Relaxed crystal structures

Co2Zn (Fd-3m), relaxed in PBE:
{"group": "Fd-3m", "origin": 2, "cell": {"a": 6.693}, "sites": [["Zn", "8a", 0.125, 0.125, 0.125], ["Co", "16d", 0.5, 0.5, 0.5]]}
